Relaxed surfaces of RhMg2In5 (P4/mmm)

Miller indices refer to the conventional cell with roughly a = 3.2 Å, c = 16.6 Å. A slab's termination, or an adsorbate's site, needn't be the most stable one. Unless it was free, the lattice is the bulk crystal's, which may come from another functional.

A (001) slab (5 In, 2 Mg and 1 Rh atoms), relaxed in RPBE with the first 4 atoms held:
8
Lattice="3.2668 0 0 0 3.2668 0 0 0 29.8502" pbc="T T F"
In 0 0 12.461
Mg 1.633 1.633 14.799
Rh 0 0 16.266
Mg 1.633 1.633 17.733
In 0 0 7.194
In 1.633 1.633 9.844
In 0 0 19.989
In 1.633 1.633 22.54

A (001) slab with H added as an adsorbate (1 H, 20 In, 8 Mg and 4 Rh atoms), relaxed in RPBE with the first 24 atoms held:
33
Lattice="6.5336 0 0 0 6.5336 0 0 0 29.8502" pbc="T T F"
In 1.633 1.633 6.06
In 4.9 1.633 6.06
In 1.633 4.9 6.06
In 4.9 4.9 6.06
In 0 0 8.611
In 3.267 0 8.611
In 0 3.267 8.611
In 3.267 3.267 8.611
Mg 1.633 1.633 10.867
Mg 4.9 1.633 10.867
Mg 1.633 4.9 10.867
Mg 4.9 4.9 10.867
Rh 0 0 12.334
Rh 3.267 0 12.334
Rh 0 3.267 12.334
Rh 3.267 3.267 12.334
Mg 1.633 1.633 13.801
Mg 4.9 1.633 13.801
Mg 1.633 4.9 13.801
Mg 4.9 4.9 13.801
In 0 0 16.139
In 3.267 0 16.139
In 0 3.267 16.139
In 3.267 3.267 16.139
In 1.633 1.633 18.745
In 4.9 4.9 18.693
In 4.9 1.633 18.882
In 1.633 4.9 18.882
In 3.268 3.268 21.519
In 6.533 3.268 21.519
In 3.268 6.533 21.519
In 6.533 6.533 21.519
H 1.633 1.633 22.126

A (001) slab with H added as an adsorbate (1 H, 20 In, 8 Mg and 4 Rh atoms), relaxed in RPBE with the first 24 atoms held:
33
Lattice="6.5336 0 0 0 6.5336 0 0 0 29.8502" pbc="T T F"
In 1.633 1.633 6.06
In 4.9 1.633 6.06
In 1.633 4.9 6.06
In 4.9 4.9 6.06
In 0 0 8.611
In 3.267 0 8.611
In 0 3.267 8.611
In 3.267 3.267 8.611
Mg 1.633 1.633 10.867
Mg 4.9 1.633 10.867
Mg 1.633 4.9 10.867
Mg 4.9 4.9 10.867
Rh 0 0 12.334
Rh 3.267 0 12.334
Rh 0 3.267 12.334
Rh 3.267 3.267 12.334
Mg 1.633 1.633 13.801
Mg 4.9 1.633 13.801
Mg 1.633 4.9 13.801
Mg 4.9 4.9 13.801
In 0 0 16.139
In 3.267 0 16.139
In 0 3.267 16.139
In 3.267 3.267 16.139
In 4.962 4.962 18.662
In 2.005 2.005 18.834
In 5.281 1.739 18.982
In 1.739 5.281 18.982
In 3.787 3.787 21.495
In 3.148 0.561 21.629
In 0.561 3.148 21.629
In 6.31 6.31 21.567
H 1.115 1.115 22.48

A (001) slab with H added as an adsorbate (1 H, 20 In, 8 Mg and 4 Rh atoms), relaxed in RPBE with the first 24 atoms held:
33
Lattice="6.5336 0 0 0 6.5336 0 0 0 29.8502" pbc="T T F"
In 1.633 1.633 6.06
In 4.9 1.633 6.06
In 1.633 4.9 6.06
In 4.9 4.9 6.06
In 0 0 8.611
In 3.267 0 8.611
In 0 3.267 8.611
In 3.267 3.267 8.611
Mg 1.633 1.633 10.867
Mg 4.9 1.633 10.867
Mg 1.633 4.9 10.867
Mg 4.9 4.9 10.867
Rh 0 0 12.334
Rh 3.267 0 12.334
Rh 0 3.267 12.334
Rh 3.267 3.267 12.334
Mg 1.633 1.633 13.801
Mg 4.9 1.633 13.801
Mg 1.633 4.9 13.801
Mg 4.9 4.9 13.801
In 0 0 16.139
In 3.267 0 16.139
In 0 3.267 16.139
In 3.267 3.267 16.139
In 4.871 0 18.961
In 4.871 3.267 18.961
In 1.608 0.015 19.072
In 1.608 3.252 19.072
In 6.385 1.633 21.643
In 3.216 4.9 21.586
In 6.454 4.9 21.581
In 3.23 1.633 21.681
H 1.522 1.633 22.773

A (001) slab with H added as an adsorbate (1 H, 20 In, 8 Mg and 4 Rh atoms), relaxed in RPBE with the first 24 atoms held:
33
Lattice="6.5336 0 0 0 6.5336 0 0 0 29.8502" pbc="T T F"
In 1.633 1.633 6.06
In 4.9 1.633 6.06
In 1.633 4.9 6.06
In 4.9 4.9 6.06
In 0 0 8.611
In 3.267 0 8.611
In 0 3.267 8.611
In 3.267 3.267 8.611
Mg 1.633 1.633 10.867
Mg 4.9 1.633 10.867
Mg 1.633 4.9 10.867
Mg 4.9 4.9 10.867
Rh 0 0 12.334
Rh 3.267 0 12.334
Rh 0 3.267 12.334
Rh 3.267 3.267 12.334
Mg 1.633 1.633 13.801
Mg 4.9 1.633 13.801
Mg 1.633 4.9 13.801
Mg 4.9 4.9 13.801
In 0 0 16.139
In 3.267 0 16.139
In 0 3.267 16.139
In 3.267 3.267 16.139
In 1.628 1.628 18.891
In 4.905 1.628 18.891
In 1.628 4.905 18.891
In 4.905 4.905 18.891
In 3.267 0 21.473
In 0 3.267 21.473
In 3.267 3.267 21.545
In 0 0 21.669
H 0 0 23.477

A (001) slab (20 In, 8 Mg and 4 Rh atoms), relaxed in RPBE with the first 24 atoms held:
32
Lattice="6.5336 0 0 0 6.5336 0 0 0 29.8502" pbc="T T F"
In 1.633 1.633 6.06
In 4.9 1.633 6.06
In 1.633 4.9 6.06
In 4.9 4.9 6.06
In 0 0 8.611
In 3.267 0 8.611
In 0 3.267 8.611
In 3.267 3.267 8.611
Mg 1.633 1.633 10.867
Mg 4.9 1.633 10.867
Mg 1.633 4.9 10.867
Mg 4.9 4.9 10.867
Rh 0 0 12.334
Rh 3.267 0 12.334
Rh 0 3.267 12.334
Rh 3.267 3.267 12.334
Mg 1.633 1.633 13.801
Mg 4.9 1.633 13.801
Mg 1.633 4.9 13.801
Mg 4.9 4.9 13.801
In 0 0 16.139
In 3.267 0 16.139
In 0 3.267 16.139
In 3.267 3.267 16.139
In 1.604 0.008 19.009
In 4.871 0.002 18.978
In 1.604 3.259 19.009
In 4.871 3.265 18.978
In 3.216 1.633 21.586
In 6.466 1.633 21.584
In 3.213 4.9 21.563
In 6.478 4.9 21.567

A (001) slab with OH added as an adsorbate (1 H, 20 In, 8 Mg, 1 O and 4 Rh atoms), relaxed in RPBE with the first 24 atoms held:
34
Lattice="6.5336 0 0 0 6.5336 0 0 0 29.8502" pbc="T T F"
In 0 0 5.944
In 3.267 0 5.944
In 0 3.267 5.944
In 3.267 3.267 5.944
In 1.633 1.633 8.594
In 4.9 1.633 8.594
In 1.633 4.9 8.594
In 4.9 4.9 8.594
In 0 0 11.211
In 3.267 0 11.211
In 0 3.267 11.211
In 3.267 3.267 11.211
Mg 1.633 1.633 13.549
Mg 4.9 1.633 13.549
Mg 1.633 4.9 13.549
Mg 4.9 4.9 13.549
Rh 0 0 15.016
Rh 3.267 0 15.016
Rh 0 3.267 15.016
Rh 3.267 3.267 15.016
Mg 1.633 1.633 16.483
Mg 4.9 1.633 16.483
Mg 1.633 4.9 16.483
Mg 4.9 4.9 16.483
In 3.267 0.032 18.742
In 3.267 3.233 18.741
In 0 0.04 18.81
In 0 3.209 18.811
In 1.64 4.883 21.237
In 4.894 4.883 21.237
In 1.678 1.622 21.727
In 4.855 1.622 21.727
O 0 1.666 23.302
H 0 0.883 23.882

A (001) slab with OH added as an adsorbate (1 H, 20 In, 8 Mg, 1 O and 4 Rh atoms), relaxed in RPBE with the first 24 atoms held:
34
Lattice="6.5336 0 0 0 6.5336 0 0 0 29.8502" pbc="T T F"
In 1.633 1.633 6.06
In 4.9 1.633 6.06
In 1.633 4.9 6.06
In 4.9 4.9 6.06
In 0 0 8.611
In 3.267 0 8.611
In 0 3.267 8.611
In 3.267 3.267 8.611
Mg 1.633 1.633 10.867
Mg 4.9 1.633 10.867
Mg 1.633 4.9 10.867
Mg 4.9 4.9 10.867
Rh 0 0 12.334
Rh 3.267 0 12.334
Rh 0 3.267 12.334
Rh 3.267 3.267 12.334
Mg 1.633 1.633 13.801
Mg 4.9 1.633 13.801
Mg 1.633 4.9 13.801
Mg 4.9 4.9 13.801
In 0 0 16.139
In 3.267 0 16.139
In 0 3.267 16.139
In 3.267 3.267 16.139
In 4.9 4.9 18.721
In 1.633 1.633 18.915
In 4.9 1.633 18.88
In 1.633 4.9 18.88
In 0 0 21.574
In 3.267 0 21.574
In 0 3.267 21.574
In 3.267 3.267 21.574
O 1.633 1.633 22.904
H 1.633 1.633 23.881

A (001) slab with OH added as an adsorbate (1 H, 20 In, 8 Mg, 1 O and 4 Rh atoms), relaxed in RPBE with the first 24 atoms held:
34
Lattice="6.5336 0 0 0 6.5336 0 0 0 29.8502" pbc="T T F"
In 1.633 1.633 6.06
In 4.9 1.633 6.06
In 1.633 4.9 6.06
In 4.9 4.9 6.06
In 0 0 8.611
In 3.267 0 8.611
In 0 3.267 8.611
In 3.267 3.267 8.611
Mg 1.633 1.633 10.867
Mg 4.9 1.633 10.867
Mg 1.633 4.9 10.867
Mg 4.9 4.9 10.867
Rh 0 0 12.334
Rh 3.267 0 12.334
Rh 0 3.267 12.334
Rh 3.267 3.267 12.334
Mg 1.633 1.633 13.801
Mg 4.9 1.633 13.801
Mg 1.633 4.9 13.801
Mg 4.9 4.9 13.801
In 0 0 16.139
In 3.267 0 16.139
In 0 3.267 16.139
In 3.267 3.267 16.139
In 4.892 4.892 18.602
In 1.994 1.994 18.805
In 5.29 1.639 19.035
In 1.639 5.29 19.035
In 3.664 3.664 21.409
In 2.995 0.45 21.64
In 0.45 2.995 21.64
In 6.086 6.086 21.678
O 1.003 1.003 22.985
H 1.007 1.007 23.961

A (001) slab with OH added as an adsorbate (1 H, 20 In, 8 Mg, 1 O and 4 Rh atoms), relaxed in RPBE with the first 24 atoms held:
34
Lattice="6.5336 0 0 0 6.5336 0 0 0 29.8502" pbc="T T F"
In 1.633 1.633 6.06
In 4.9 1.633 6.06
In 1.633 4.9 6.06
In 4.9 4.9 6.06
In 0 0 8.611
In 3.267 0 8.611
In 0 3.267 8.611
In 3.267 3.267 8.611
Mg 1.633 1.633 10.867
Mg 4.9 1.633 10.867
Mg 1.633 4.9 10.867
Mg 4.9 4.9 10.867
Rh 0 0 12.334
Rh 3.267 0 12.334
Rh 0 3.267 12.334
Rh 3.267 3.267 12.334
Mg 1.633 1.633 13.801
Mg 4.9 1.633 13.801
Mg 1.633 4.9 13.801
Mg 4.9 4.9 13.801
In 0 0 16.139
In 3.267 0 16.139
In 0 3.267 16.139
In 3.267 3.267 16.139
In 5.027 1.638 18.771
In 5.027 4.896 18.771
In 1.777 1.592 18.955
In 1.777 4.941 18.955
In 0.22 3.267 21.407
In 3.529 3.267 21.428
In 6.29 0 21.734
In 3.15 0 21.78
O 1.448 0 23.277
H 1.461 0 24.249

A (001) slab (20 In, 8 Mg and 4 Rh atoms), relaxed in RPBE with the first 24 atoms held:
32
Lattice="6.5336 0 0 0 6.5336 0 0 0 29.8502" pbc="T T F"
In 1.633 1.633 6.06
In 4.9 1.633 6.06
In 1.633 4.9 6.06
In 4.9 4.9 6.06
In 0 0 8.611
In 3.267 0 8.611
In 0 3.267 8.611
In 3.267 3.267 8.611
Mg 1.633 1.633 10.867
Mg 4.9 1.633 10.867
Mg 1.633 4.9 10.867
Mg 4.9 4.9 10.867
Rh 0 0 12.334
Rh 3.267 0 12.334
Rh 0 3.267 12.334
Rh 3.267 3.267 12.334
Mg 1.633 1.633 13.801
Mg 4.9 1.633 13.801
Mg 1.633 4.9 13.801
Mg 4.9 4.9 13.801
In 0 0 16.139
In 3.267 0 16.139
In 0 3.267 16.139
In 3.267 3.267 16.139
In 2.104 2.104 18.922
In 5.371 2.103 18.921
In 2.103 5.371 18.921
In 5.37 5.37 18.921
In 0.574 0.574 21.556
In 3.841 0.571 21.557
In 0.571 3.841 21.557
In 3.838 3.838 21.556
